Relaxed point defects in MgSc8S14Se2H6 (C2)

Each is one defect in a periodic cell, named by the atoms that it adds and removes. Nearby atoms may have rearranged, and its site needn't be the most stable one. Unless it was free, the lattice is the bulk crystal's, which may come from another functional.

One interstitial H atom (H13Mg2S28Sc16Se4, charge -1), loosely relaxed in r2SCAN:
63
Lattice="0 10.5951 0 10.9872 0 -0.029 -0.1439 0 -10.9883" pbc="T T T"
Mg 10.811 0.292 -10.977
Mg 5.399 5.618 -10.922
S 4.155 1.427 -9.817
Sc 9.605 4.215 -9.764
S 9.637 6.701 -9.764
Sc 3.965 9.398 -9.828
S 6.487 9.612 -9.802
S 1.153 4.172 -9.69
H 7.014 6.63 -9.606
H 6.537 7.226 -9.597
Sc 6.84 1.468 -9.471
S 9.399 1.579 -9.464
Se 6.833 4.076 -9.504
Sc 1.158 6.714 -9.463
S 3.808 6.853 -9.542
Se 1.295 9.441 -9.492
H 3.27 2.338 -9.353
H 7.614 7.252 -7.464
H 1.875 2.27 -7.359
S 3.851 9.334 -7.123
S 6.895 1.488 -6.959
S 9.326 4.033 -7.041
Sc 3.912 6.684 -6.99
Sc 9.398 1.388 -6.908
S 1.434 6.834 -6.935
Sc 6.663 4.011 -6.775
Sc 1.189 9.335 -6.768
S 1.105 1.415 -6.661
S 4.156 4.218 -6.692
S 6.661 6.678 -6.692
S 9.676 9.526 -6.652
H 4.683 10.162 -6.462
H 9.974 4.847 -6.189
H 6.402 10.073 -4.804
H 0.733 4.866 -4.554
S 4.359 6.728 -4.355
S 9.796 1.394 -4.267
Sc 4.225 4.062 -4.154
S 6.746 4.145 -4.239
S 1.295 9.476 -4.228
Sc 7.058 6.621 -4.073
Sc 9.766 9.282 -4.13
Sc 1.477 1.357 -4.036
S 3.973 1.554 -4.014
S 7.087 9.295 -3.957
S 1.549 4.03 -3.886
S 9.536 6.785 -3.948
H 3.767 7.665 -3.591
H 9.275 2.308 -3.427
H 7.301 2.269 -2.069
H 1.967 7.537 -1.905
Sc 4.056 1.431 -1.512
S 1.48 1.529 -1.462
S 6.948 6.848 -1.531
Se 4.053 4.136 -1.439
Se 9.49 9.427 -1.443
S 4.223 9.491 -1.352
S 9.782 4.169 -1.289
Sc 9.546 6.706 -1.342
Sc 6.756 9.408 -1.301
S 6.697 1.434 -1.203
Sc 1.323 4.085 -1.207
S 1.205 6.71 -1.159

S in place of one Mg atom (H12MgS29Sc16Se4, charge +2), loosely relaxed in r2SCAN:
62
Lattice="0 10.5951 0 10.9872 0 -0.029 -0.1439 0 -10.9883" pbc="T T T"
Mg 5.353 5.561 -10.97
S 10.638 0.08 -10.803
S 4.074 1.44 -9.868
Sc 9.602 3.958 -9.856
S 1.122 4.063 -9.769
S 9.642 6.546 -9.789
Sc 4.055 9.435 -9.796
S 6.517 9.455 -9.672
Se 6.893 4.044 -9.589
S 3.813 6.896 -9.552
S 9.349 1.227 -9.523
Sc 6.647 1.378 -9.48
Sc 1.282 6.519 -9.467
Se 1.052 9.372 -9.532
H 3.548 2.32 -9.003
H 8.817 7.18 -8.94
H 1.591 2.177 -7.711
H 7.263 7.771 -7.382
S 9.402 3.908 -7.197
S 3.691 9.385 -7.169
S 6.93 1.566 -7.01
Sc 3.928 6.716 -6.96
S 1.399 6.828 -6.998
Sc 6.721 4.102 -6.857
Sc 9.39 1.303 -6.824
S 1.055 1.377 -6.766
S 4.214 4.263 -6.804
H 10.407 4.623 -6.65
S 6.617 6.794 -6.723
Sc 1.089 9.315 -6.707
S 9.564 9.423 -6.672
H 4.352 10.345 -6.483
H 0.859 4.952 -4.764
H 6.305 10.362 -4.37
S 9.812 1.474 -4.267
Sc 4.272 4.103 -4.263
S 6.795 4.286 -4.333
S 4.299 6.79 -4.344
S 1.219 9.583 -4.252
Sc 9.716 9.443 -4.197
Sc 1.575 1.495 -4.145
S 4.074 1.583 -4.147
Sc 6.952 6.745 -4.071
S 1.6 4.126 -4.005
S 9.462 6.981 -3.882
H 8.959 2.378 -3.761
S 7.099 9.417 -3.815
H 3.526 7.577 -3.582
H 1.806 7.6 -1.81
S 1.595 1.592 -1.664
H 7.648 2.214 -1.722
Sc 4.081 1.527 -1.641
Se 4.061 4.188 -1.54
S 6.953 6.859 -1.469
S 9.77 4.085 -1.351
Sc 9.489 6.548 -1.447
Sc 1.363 4.041 -1.347
S 4.239 9.575 -1.284
S 6.726 1.401 -1.163
Sc 6.701 9.39 -1.195
Se 9.552 9.383 -1.231
S 1.136 6.658 -1.127

S in place of one Mg atom (H12MgS29Sc16Se4, charge -2), loosely relaxed in r2SCAN:
62
Lattice="0 10.5951 0 10.9872 0 -0.029 -0.1439 0 -10.9883" pbc="T T T"
S 0.259 9.438 -10.565
S 9.497 6.72 -9.903
S 4.414 1.483 -9.806
Sc 9.533 4.128 -9.805
S 0.997 4.587 -9.831
Sc 1.104 7.281 -9.743
H 8.57 7.67 -9.654
Sc 4.333 9.433 -9.715
S 6.822 9.468 -9.74
Se 6.807 4.149 -9.594
S 3.803 6.939 -9.635
Sc 7.031 1.433 -9.516
S 9.506 1.658 -9.402
Se 1.803 10.014 -9.098
H 3.771 2.202 -8.871
H 7.22 7.478 -7.568
H 2.03 2.196 -7.101
S 9.263 4.137 -7.067
Sc 3.716 6.647 -7.103
S 1.27 6.923 -7.127
S 6.905 1.522 -6.994
S 3.901 9.323 -7.003
Sc 9.416 1.498 -6.92
Sc 6.591 4.015 -6.895
S 4.046 4.153 -6.821
S 6.455 6.69 -6.788
S 9.69 9.605 -6.69
Sc 1.188 9.361 -6.591
S 1.103 1.474 -6.446
H 9.732 5.057 -6.199
H 4.828 9.616 -6.08
H 0.677 4.621 -4.803
H 6.242 10.206 -4.7
S 6.623 4.2 -4.361
S 4.158 6.668 -4.447
Sc 4.12 3.984 -4.272
S 9.746 1.382 -4.231
Sc 9.65 9.289 -4.174
Sc 6.853 6.66 -4.15
S 9.347 6.761 -4.15
S 1.223 9.389 -4.091
S 3.957 1.489 -4.001
S 6.969 9.33 -3.984
Sc 1.439 1.31 -3.854
S 1.473 3.983 -3.928
H 3.383 7.487 -3.718
H 9.3 2.237 -3.293
H 1.387 7.593 -2.327
H 7.641 2.263 -1.771
Se 3.964 4.185 -1.555
Sc 9.443 6.626 -1.609
S 6.854 6.817 -1.586
Se 9.446 9.306 -1.573
Sc 4.007 1.517 -1.484
S 1.518 1.573 -1.386
S 9.649 4.1 -1.359
S 1.108 6.684 -1.367
Sc 1.218 4.065 -1.263
Sc 6.851 9.397 -1.301
S 6.744 1.429 -1.215
S 4.33 9.596 -1.196
Mg 5.415 5.576 -0.04

S in place of one Mg atom (H12MgS29Sc16Se4, charge +1, atomic moments summing to 0.7 μB), loosely relaxed in r2SCAN:
62
Lattice="0 10.5951 0 10.9872 0 -0.029 -0.1439 0 -10.9883" pbc="T T T"
Mg 5.356 5.554 -10.973
S 10.538 10.535 -10.712
S 4.1 1.436 -9.86
Sc 9.601 4.025 -9.854
S 1.121 4.101 -9.775
S 9.66 6.629 -9.815
Sc 4.079 9.427 -9.78
S 6.561 9.477 -9.685
Se 6.882 4.083 -9.56
Sc 6.694 1.406 -9.456
S 9.309 1.41 -9.525
Sc 1.309 6.569 -9.452
S 3.856 6.876 -9.519
Se 1.237 9.334 -9.536
H 3.502 2.295 -9.02
H 8.85 7.279 -8.965
H 1.617 2.177 -7.693
H 7.251 7.747 -7.38
S 9.389 3.964 -7.182
S 3.743 9.363 -7.131
S 6.893 1.563 -6.969
S 1.4 6.785 -6.963
Sc 9.373 1.331 -6.9
Sc 3.919 6.695 -6.935
S 1.056 1.369 -6.773
Sc 6.714 4.087 -6.835
S 4.204 4.242 -6.773
Sc 1.113 9.293 -6.763
S 6.605 6.778 -6.707
S 9.581 9.441 -6.741
H 10.341 4.677 -6.554
H 4.392 10.272 -6.376
H 0.937 4.951 -4.815
H 6.269 10.319 -4.425
S 9.804 1.457 -4.321
S 6.78 4.268 -4.311
S 4.287 6.756 -4.319
Sc 9.708 9.416 -4.253
S 1.212 9.557 -4.287
Sc 4.262 4.066 -4.239
Sc 1.551 1.464 -4.131
S 4.059 1.55 -4.126
Sc 6.945 6.73 -4.065
S 1.592 4.101 -4.008
S 9.448 6.942 -3.951
S 7.075 9.403 -3.848
H 8.97 2.332 -3.734
H 3.521 7.56 -3.565
H 7.606 2.211 -1.753
H 1.831 7.635 -1.797
S 1.555 1.597 -1.657
Sc 4.036 1.503 -1.617
Se 4.054 4.171 -1.522
Sc 9.497 6.621 -1.49
S 6.947 6.852 -1.477
S 9.767 4.147 -1.352
Se 9.529 9.403 -1.37
Sc 1.346 4.051 -1.34
S 4.25 9.554 -1.275
S 6.701 1.409 -1.158
Sc 6.727 9.394 -1.205
S 1.151 6.682 -1.137

S in place of one Mg atom (H12MgS29Sc16Se4, charge -1, atomic moments summing to 0.7 μB), loosely relaxed in r2SCAN:
62
Lattice="0 10.5951 0 10.9872 0 -0.029 -0.1439 0 -10.9883" pbc="T T T"
S 0.92 9.082 -10.893
S 9.56 6.684 -9.913
S 4.325 1.551 -9.833
Sc 9.505 4.059 -9.775
S 1.037 4.33 -9.787
Sc 1.204 6.841 -9.702
Sc 4.174 9.542 -9.74
S 6.658 9.504 -9.671
Se 6.788 4.169 -9.566
S 3.794 6.979 -9.617
Sc 6.943 1.458 -9.472
S 9.43 1.591 -9.415
H 8.774 7.655 -9.375
Se 1.505 10.326 -9.226
H 3.596 2.316 -8.997
H 7.225 7.59 -7.502
H 1.921 2.214 -7.248
S 1.292 6.912 -7.167
S 9.267 4.119 -7.065
Sc 3.777 6.69 -7.059
S 6.857 1.561 -6.953
S 3.801 9.359 -7.044
Sc 9.36 1.461 -6.918
Sc 6.602 4.06 -6.867
S 4.059 4.218 -6.803
S 6.48 6.743 -6.766
Sc 1.121 9.349 -6.635
S 9.628 9.569 -6.638
S 1.075 1.443 -6.537
H 9.847 5.034 -6.259
H 4.663 9.896 -6.157
H 0.647 4.594 -4.79
H 6.288 10.314 -4.561
S 4.159 6.72 -4.416
Sc 4.131 4.021 -4.265
S 6.628 4.25 -4.334
S 9.777 1.389 -4.25
Sc 6.84 6.713 -4.128
S 9.332 6.796 -4.125
Sc 9.675 9.312 -4.091
S 1.232 9.388 -4.144
S 3.998 1.516 -4.05
S 1.48 3.942 -3.96
Sc 1.486 1.301 -3.926
S 7.001 9.378 -3.902
H 3.438 7.6 -3.689
H 9.221 2.256 -3.373
H 1.653 7.396 -2.271
H 7.628 2.262 -1.774
Sc 9.403 6.612 -1.615
S 6.841 6.845 -1.555
S 1.532 1.491 -1.455
Sc 4.034 1.522 -1.537
Se 3.938 4.191 -1.547
S 1.046 6.52 -1.433
Se 9.544 9.306 -1.414
Sc 1.196 3.947 -1.284
S 9.638 4.091 -1.314
S 6.74 1.438 -1.18
Sc 6.875 9.412 -1.215
S 4.349 9.608 -1.232
Mg 5.404 5.582 -0.032

S in place of one Sc atom (H12Mg2S29Sc15Se4, charge +1), loosely relaxed in r2SCAN:
62
Lattice="0 10.5951 0 10.9872 0 -0.029 -0.1439 0 -10.9883" pbc="T T T"
Mg 5.386 5.554 -10.992
S 9.689 4.196 -9.961
S 9.684 6.611 -9.854
S 4.21 1.443 -9.828
Sc 4.115 9.421 -9.757
S 6.638 9.546 -9.793
S 0.961 4.201 -9.742
S 9.461 1.755 -9.596
Se 6.949 4.147 -9.585
Sc 6.855 1.469 -9.541
S 3.905 6.835 -9.517
Se 1.355 9.435 -9.54
Sc 1.377 6.793 -9.428
H 3.541 2.248 -8.988
H 8.756 6.688 -8.905
H 1.872 2.332 -7.331
H 7.34 7.686 -7.316
S 9.364 4.072 -7.05
S 3.858 9.354 -7.087
Sc 9.407 1.449 -6.972
S 6.906 1.503 -7.043
S 1.435 6.849 -6.964
Sc 3.938 6.695 -6.928
Sc 6.74 4.008 -6.849
S 4.19 4.22 -6.759
Sc 1.19 9.365 -6.805
S 9.659 9.541 -6.808
S 1.104 1.434 -6.69
S 6.614 6.718 -6.726
H 4.635 10.205 -6.394
H 9.84 4.679 -5.955
H 6.262 10.107 -4.751
H 0.739 4.916 -4.626
S 9.725 1.404 -4.353
S 6.726 4.162 -4.29
S 4.273 6.685 -4.306
Sc 9.671 9.331 -4.29
S 1.193 9.505 -4.271
Sc 4.21 4.018 -4.238
Sc 1.433 1.377 -4.077
Sc 6.937 6.639 -4.107
S 3.929 1.525 -4.046
S 9.46 6.778 -4.027
S 7.017 9.305 -3.98
S 1.498 4.052 -3.928
H 8.877 2.227 -3.715
H 3.604 7.555 -3.529
H 7.312 2.292 -2.051
H 1.753 7.625 -1.886
Sc 9.46 6.817 -1.566
Sc 4.023 1.423 -1.547
S 1.45 1.571 -1.501
Se 4.016 4.134 -1.473
S 6.934 6.851 -1.528
Se 9.5 9.44 -1.522
Sc 1.383 4.098 -1.294
Sc 6.76 9.42 -1.305
S 4.241 9.517 -1.279
S 6.663 1.439 -1.244
S 9.707 4.157 -1.08
S 1.106 6.716 -1.128
Mg 10.986 0.287 -0.034

S in place of one Sc atom (H12Mg2S29Sc15Se4, charge -1), loosely relaxed in r2SCAN:
62
Lattice="0 10.5951 0 10.9872 0 -0.029 -0.1439 0 -10.9883" pbc="T T T"
Mg 10.813 0.224 -10.988
Mg 5.324 5.563 -10.979
S 4.113 1.487 -9.756
Sc 9.557 4.076 -9.751
S 9.643 6.697 -9.779
Sc 4.015 9.451 -9.78
S 6.494 9.709 -9.761
S 1.104 4.202 -9.738
S 3.815 6.883 -9.581
S 9.374 1.534 -9.496
Se 6.858 4.2 -9.495
Sc 1.295 6.739 -9.483
Se 1.3 9.429 -9.451
Sc 6.787 1.574 -9.37
H 3.18 2.356 -9.334
H 8.836 7.351 -8.922
H 6.446 7.07 -8.642
S 6.573 6.993 -7.32
H 2.095 2.063 -7.216
S 9.491 4.124 -7.056
S 3.757 9.347 -7.054
Sc 3.953 6.712 -6.979
S 1.371 6.754 -7.002
Sc 9.446 1.459 -6.929
S 7.021 1.818 -6.896
H 10.493 4.976 -6.754
S 4.3 4.251 -6.661
Sc 6.836 4.47 -6.715
Sc 1.11 9.253 -6.712
S 9.604 9.566 -6.701
S 1.146 1.335 -6.603
H 4.617 9.906 -6.188
H 0.72 4.68 -4.664
S 7.282 6.119 -4.445
S 4.13 6.605 -4.441
H 6.775 0.15 -4.312
S 9.799 1.371 -4.273
Sc 4.169 4.067 -4.17
S 1.09 9.346 -4.181
Sc 9.498 9.318 -4.192
S 6.916 4.099 -4.142
S 9.31 6.6 -4.084
Sc 1.479 1.22 -3.984
S 3.978 1.538 -3.979
S 6.894 9.451 -3.982
S 1.517 3.901 -3.918
H 3.941 7.569 -3.544
H 9.225 2.263 -3.449
H 1.768 7.569 -1.95
H 7.222 2.409 -1.941
Sc 4.059 1.43 -1.467
Se 3.987 4.143 -1.47
Se 9.489 9.386 -1.486
S 1.461 1.515 -1.429
Sc 9.34 6.699 -1.419
S 9.717 4.183 -1.273
S 6.915 6.948 -1.278
Sc 6.753 9.415 -1.32
S 4.191 9.524 -1.287
Sc 1.26 4.082 -1.247
S 1.056 6.697 -1.214
S 6.693 1.485 -1.123

S in place of one Sc atom (H12Mg2S29Sc15Se4, charge -3), loosely relaxed in r2SCAN:
62
Lattice="0 10.5951 0 10.9872 0 -0.029 -0.1439 0 -10.9883" pbc="T T T"
Mg -0.106 0.256 -10.959
Mg 5.445 5.615 -10.983
S 4.224 1.474 -9.827
S 9.766 6.757 -9.793
Sc 4.156 9.443 -9.774
S 6.642 9.605 -9.808
Sc 9.627 4.154 -9.708
S 1.176 4.22 -9.641
Sc 6.876 1.498 -9.496
S 9.459 1.586 -9.513
Se 6.908 4.159 -9.508
S 3.943 6.884 -9.515
Se 1.42 9.472 -9.497
Sc 1.411 6.762 -9.437
H 3.499 2.305 -9.059
H 9.11 7.528 -8.902
H 6.589 7.174 -8.378
H 1.724 2.388 -7.43
S 6.601 6.857 -7.072
S 3.871 9.385 -7.092
S 6.934 1.57 -7.046
S 9.338 4.059 -7.009
S 1.434 6.881 -6.985
Sc 9.394 1.363 -6.932
Sc 4.006 6.687 -6.859
S 4.115 4.192 -6.761
Sc 1.2 9.384 -6.772
S 9.68 9.496 -6.785
S 1.086 1.479 -6.668
Sc 6.642 4.238 -6.71
H 10.17 4.826 -6.285
H 4.715 10.045 -6.28
S 6.543 5.419 -4.402
H 2.387 6.931 -4.37
H 6.805 0.022 -4.332
S 9.72 1.377 -4.308
S 6.651 3.379 -4.285
S 3.718 6.834 -4.283
S 1.19 9.629 -4.277
Sc 4.238 4.26 -4.211
H 0.555 5.06 -4.159
Sc 9.633 9.198 -4.218
Sc 1.389 1.476 -4.01
S 3.836 1.632 -4.018
S 9.833 6.798 -3.992
S 6.992 9.322 -4.021
H 8.888 2.296 -3.776
S 1.491 4.102 -3.848
H 7.254 2.32 -2.054
H 2.154 7.445 -1.844
Sc 4.065 1.454 -1.558
Sc 9.55 6.768 -1.588
Se 9.56 9.458 -1.49
S 1.489 1.573 -1.42
Se 4.096 4.16 -1.446
S 7.068 6.896 -1.353
Sc 6.829 9.335 -1.385
S 4.268 9.549 -1.276
S 6.708 1.418 -1.222
Sc 1.38 4.128 -1.172
S 9.842 4.244 -1.208
S 1.265 6.739 -1.11

S in place of one Sc atom (H12Mg2S29Sc15Se4, charge -2, atomic moments summing to 0.7 μB), relaxed in r2SCAN:
62
Lattice="0 10.5951 0 10.9872 0 -0.029 -0.1439 0 -10.9883" pbc="T T T"
Mg 10.832 0.239 -11.008
Mg 5.361 5.604 -10.944
S 4.156 1.492 -9.807
S 9.698 6.722 -9.821
Sc 4.061 9.458 -9.764
S 6.551 9.626 -9.757
Sc 9.56 4.11 -9.744
S 1.107 4.223 -9.695
S 9.401 1.554 -9.517
Se 6.858 4.168 -9.494
Sc 1.343 6.76 -9.454
S 3.868 6.898 -9.509
Se 1.335 9.454 -9.475
Sc 6.817 1.51 -9.449
H 3.355 2.368 -9.171
H 8.958 7.501 -9.008
H 6.508 7.197 -8.447
H 1.868 2.237 -7.354
S 6.573 6.917 -7.131
S 3.791 9.392 -7.062
S 6.937 1.656 -6.99
S 9.388 4.067 -7.047
S 1.394 6.823 -6.982
Sc 9.382 1.388 -6.937
Sc 3.968 6.722 -6.87
S 9.608 9.515 -6.756
S 4.194 4.241 -6.674
Sc 6.727 4.314 -6.713
Sc 1.128 9.323 -6.737
S 1.08 1.411 -6.645
H 10.298 4.881 -6.478
H 4.609 10.073 -6.24
H 0.621 4.93 -4.401
S 6.947 5.58 -4.444
H 6.602 0.018 -4.303
S 9.732 1.376 -4.298
S 3.658 6.81 -4.278
S 6.719 3.587 -4.184
Sc 4.196 4.23 -4.163
Sc 9.514 9.244 -4.217
S 1.095 9.517 -4.23
Sc 1.405 1.365 -4.01
S 3.884 1.645 -4.008
S 9.527 6.747 -4.038
S 6.888 9.338 -3.977
S 1.497 4.036 -3.891
H 4.807 7.41 -3.901
H 9.036 2.314 -3.628
H 1.967 7.345 -2.055
H 7.348 2.353 -1.903
Sc 4.043 1.472 -1.52
Sc 9.417 6.722 -1.545
Se 9.495 9.419 -1.492
S 1.458 1.556 -1.437
Se 4.021 4.181 -1.441
S 9.739 4.192 -1.259
S 6.963 6.909 -1.303
Sc 6.773 9.362 -1.322
S 4.221 9.571 -1.267
S 6.684 1.439 -1.17
Sc 1.281 4.122 -1.212
S 1.146 6.723 -1.182

S in place of one H atom (H11Mg2S29Sc16Se4, charge +1), loosely relaxed in r2SCAN:
62
Lattice="0 10.5951 0 10.9872 0 -0.029 -0.1439 0 -10.9883" pbc="T T T"
S 4.142 1.43 -9.854
Sc 4.019 9.407 -9.858
S 6.499 9.639 -9.937
Sc 6.792 1.526 -9.581
Sc 9.596 4.141 -9.627
S 1.128 4.212 -9.624
S 9.384 1.557 -9.549
Se 6.873 4.171 -9.461
S 9.769 6.826 -9.535
S 3.986 6.857 -9.508
Se 1.351 9.43 -9.549
Sc 1.44 6.716 -9.429
H 3.313 2.278 -9.223
S 8.859 8.47 -8.615
H 1.572 2.37 -7.552
H 7.53 7.295 -7.468
S 4.031 9.337 -7.15
S 6.91 1.402 -7.057
Sc 9.397 1.324 -7.033
S 9.308 3.923 -6.975
Sc 4.051 6.647 -6.933
S 1.562 6.88 -6.933
S 9.822 9.234 -6.887
Sc 1.454 9.369 -6.872
S 1.084 1.423 -6.728
Sc 6.622 3.927 -6.742
S 4.13 4.176 -6.688
S 6.684 6.558 -6.649
H 4.724 10.331 -6.552
H 10.106 4.568 -6.11
H 6.365 9.989 -4.923
H 0.718 5.013 -4.52
S 9.642 1.242 -4.413
S 1.109 9.598 -4.387
S 4.332 6.675 -4.293
Sc 4.145 4.023 -4.157
S 6.691 4.044 -4.205
Sc 1.364 1.48 -4.076
S 3.845 1.53 -4.053
S 7.022 9.209 -4.054
Sc 9.646 9.197 -4.123
H 8.626 2.03 -3.992
Sc 6.985 6.516 -4.049
S 1.457 4.102 -3.863
S 9.505 6.719 -3.944
H 3.785 7.609 -3.495
H 7.119 2.337 -2.188
H 1.991 7.561 -1.786
Sc 3.964 1.412 -1.552
S 1.387 1.569 -1.508
S 6.949 6.856 -1.493
Se 9.45 9.421 -1.491
Se 3.981 4.11 -1.442
Sc 9.517 6.755 -1.436
Sc 6.679 9.425 -1.412
S 4.158 9.472 -1.39
S 6.624 1.454 -1.298
Sc 1.28 4.118 -1.164
S 9.74 4.294 -1.114
S 1.182 6.733 -1.101
Mg 10.966 0.254 -0.047
Mg 5.525 5.523 -0.02

S in place of one H atom (H11Mg2S29Sc16Se4, charge +3), loosely relaxed in r2SCAN:
62
Lattice="0 10.5951 0 10.9872 0 -0.029 -0.1439 0 -10.9883" pbc="T T T"
Mg 10.813 0.356 -10.994
S 6.349 9.567 -10.034
S 4.058 1.315 -9.942
Sc 3.877 9.31 -9.86
S 9.595 6.587 -9.766
Sc 9.483 3.984 -9.685
S 1.024 4.057 -9.621
S 3.82 6.787 -9.608
Se 1.249 9.314 -9.631
Sc 6.735 1.448 -9.474
H 3.068 2.127 -9.5
Se 6.754 4.085 -9.475
S 9.294 1.429 -9.419
Sc 1.242 6.57 -9.389
H 8.833 7.405 -9.025
H 7.252 7.625 -7.376
H 1.924 2.364 -7.277
S 3.954 9.375 -7.264
Sc 3.945 6.725 -7.079
S 9.239 3.998 -6.996
Sc 1.347 9.394 -7.002
Sc 9.373 1.401 -6.856
S 6.847 1.453 -6.947
S 1.477 6.902 -6.92
Sc 6.584 3.992 -6.764
H 4.833 10.294 -6.805
S 1.115 1.445 -6.713
S 4.073 4.298 -6.674
S 6.563 6.699 -6.677
S 9.908 9.555 -6.528
H 9.979 4.833 -6.246
H 6.703 10.242 -4.923
H 0.611 4.778 -4.647
S 4.243 7.194 -4.282
S 1.618 9.474 -4.297
S 9.88 1.28 -4.202
Sc 4.138 4.129 -4.186
S 6.622 4.282 -4.235
Sc 1.529 1.564 -4.109
S 4.004 1.63 -4.089
Sc 7.095 6.693 -4.111
Sc 9.826 9.214 -4.056
S 7.226 9.341 -4.067
S 9.566 6.728 -3.982
S 1.487 4.14 -3.848
H 9.464 2.096 -3.217
S 3.073 8.337 -3.1
H 7.257 2.324 -2.085
H 1.849 7.21 -1.845
S 4.276 9.462 -1.693
Sc 4.078 1.615 -1.6
S 6.919 6.882 -1.569
S 1.516 1.449 -1.544
Se 3.924 4.212 -1.486
Sc 9.46 6.547 -1.457
Sc 6.998 9.435 -1.459
Se 9.619 9.294 -1.412
S 6.703 1.434 -1.236
S 9.651 4.038 -1.217
Sc 1.184 3.973 -1.142
S 1.045 6.519 -1.013
Mg 5.534 5.534 -0.042

S in place of one H atom (H11Mg2S29Sc16Se4, charge -1), loosely relaxed in r2SCAN:
62
Lattice="0 10.5951 0 10.9872 0 -0.029 -0.1439 0 -10.9883" pbc="T T T"
Mg 5.315 5.632 -10.968
Sc 9.542 4.12 -9.78
S 9.695 6.733 -9.822
S 4.171 1.401 -9.743
S 1.085 4.188 -9.675
Sc 4.113 9.37 -9.656
Sc 1.381 6.714 -9.583
Se 1.361 9.432 -9.582
S 6.65 9.491 -9.632
Sc 6.815 1.433 -9.458
S 9.388 1.558 -9.516
Se 6.811 4.137 -9.541
S 3.94 6.846 -9.305
H 8.928 7.595 -9.136
H 3.56 2.265 -8.914
H 1.537 2.366 -7.576
H 7.062 7.596 -7.488
S 9.285 4.082 -7.099
S 6.877 1.578 -6.965
S 1.274 6.821 -7.016
S 3.745 9.345 -7.009
Sc 9.37 1.409 -6.939
Sc 1.043 9.316 -6.934
Sc 6.6 4.093 -6.838
S 9.51 9.522 -6.781
S 1.059 1.443 -6.722
S 4.076 4.174 -6.682
S 6.483 6.758 -6.603
Sc 3.76 6.689 -6.537
H 10.078 4.93 -6.418
H 4.187 10.258 -6.122
H 0.961 4.823 -4.855
H 6.098 9.978 -4.624
S 1.066 9.649 -4.391
S 9.729 1.465 -4.314
S 6.77 4.159 -4.294
Sc 4.268 3.877 -4.184
Sc 9.582 9.367 -4.246
Sc 1.436 1.485 -4.061
S 3.075 7.933 -4.103
S 3.943 1.39 -3.979
S 4.524 6.434 -3.989
Sc 7.097 6.63 -3.999
S 9.56 6.86 -4.043
S 1.608 4.096 -3.928
S 6.957 9.284 -3.855
H 8.953 2.333 -3.643
H 2.187 7.365 -3.23
H 7.486 2.272 -1.75
S 1.444 1.594 -1.511
Sc 9.747 6.743 -1.501
Se 9.522 9.458 -1.515
Sc 4.003 1.408 -1.447
Se 4.044 4.054 -1.422
S 7.084 6.813 -1.421
S 9.747 4.201 -1.291
Sc 1.29 4.225 -1.189
S 1.295 6.719 -1.202
Sc 6.84 9.347 -1.152
S 6.673 1.386 -1.15
S 4.327 9.515 -1.146
Mg 0.008 0.299 -0.021

S in place of one H atom (H11Mg2S29Sc16Se4, charge -3), loosely relaxed in r2SCAN:
62
Lattice="0 10.5951 0 10.9872 0 -0.029 -0.1439 0 -10.9883" pbc="T T T"
Mg 10.823 0.162 -11.002
Mg 5.321 5.549 -10.927
Sc 3.95 9.286 -10.017
S 4.129 1.351 -9.872
S 6.503 9.537 -9.845
Sc 9.598 4.058 -9.708
S 9.695 6.675 -9.689
Sc 6.797 1.42 -9.544
S 9.368 1.484 -9.514
Se 6.854 4.093 -9.487
S 1.125 4.154 -9.549
H 3.236 2.219 -9.359
Sc 1.39 6.711 -9.421
S 3.926 6.813 -9.424
Se 1.309 9.42 -9.412
H 8.896 7.378 -8.868
S 4.028 9.412 -7.519
H 1.635 2.351 -7.352
S 6.858 1.442 -7.036
S 9.31 3.919 -7.034
H 7.612 7.508 -6.972
Sc 9.374 1.214 -6.932
H 4.827 10.323 -6.922
Sc 6.637 3.964 -6.771
S 1.507 6.879 -6.85
S 9.7 9.378 -6.764
S 4.188 4.318 -6.656
S 1.043 1.429 -6.572
S 6.675 6.644 -6.531
Sc 1.478 9.356 -6.509
Sc 3.995 6.935 -6.387
H 10.079 4.662 -6.218
S 3.531 9.014 -4.93
H 5.581 9.316 -4.52
S 9.472 1.413 -4.306
H 0.611 5.097 -4.284
Sc 9.433 9.251 -4.272
S 6.804 3.911 -4.231
Sc 4.248 4.041 -4.164
H 8.487 2.346 -4.137
S 0.801 9.776 -4.052
S 3.688 1.578 -3.989
S 9.481 6.745 -3.956
Sc 1.184 1.597 -3.9
S 4.463 6.43 -3.883
Sc 6.935 6.427 -3.871
S 6.831 9.132 -3.94
S 1.479 4.183 -3.804
H 3.173 8.684 -3.682
H 7.288 2.217 -2.069
Sc 3.952 1.406 -1.542
Se 9.413 9.415 -1.502
S 4.221 9.474 -1.465
S 1.384 1.61 -1.354
Se 4.037 4.039 -1.367
Sc 9.724 6.718 -1.425
S 6.634 1.37 -1.25
S 7.074 6.744 -1.319
Sc 6.745 9.3 -1.328
S 9.771 4.183 -1.19
Sc 1.324 4.262 -1.092
S 1.238 6.739 -1.029
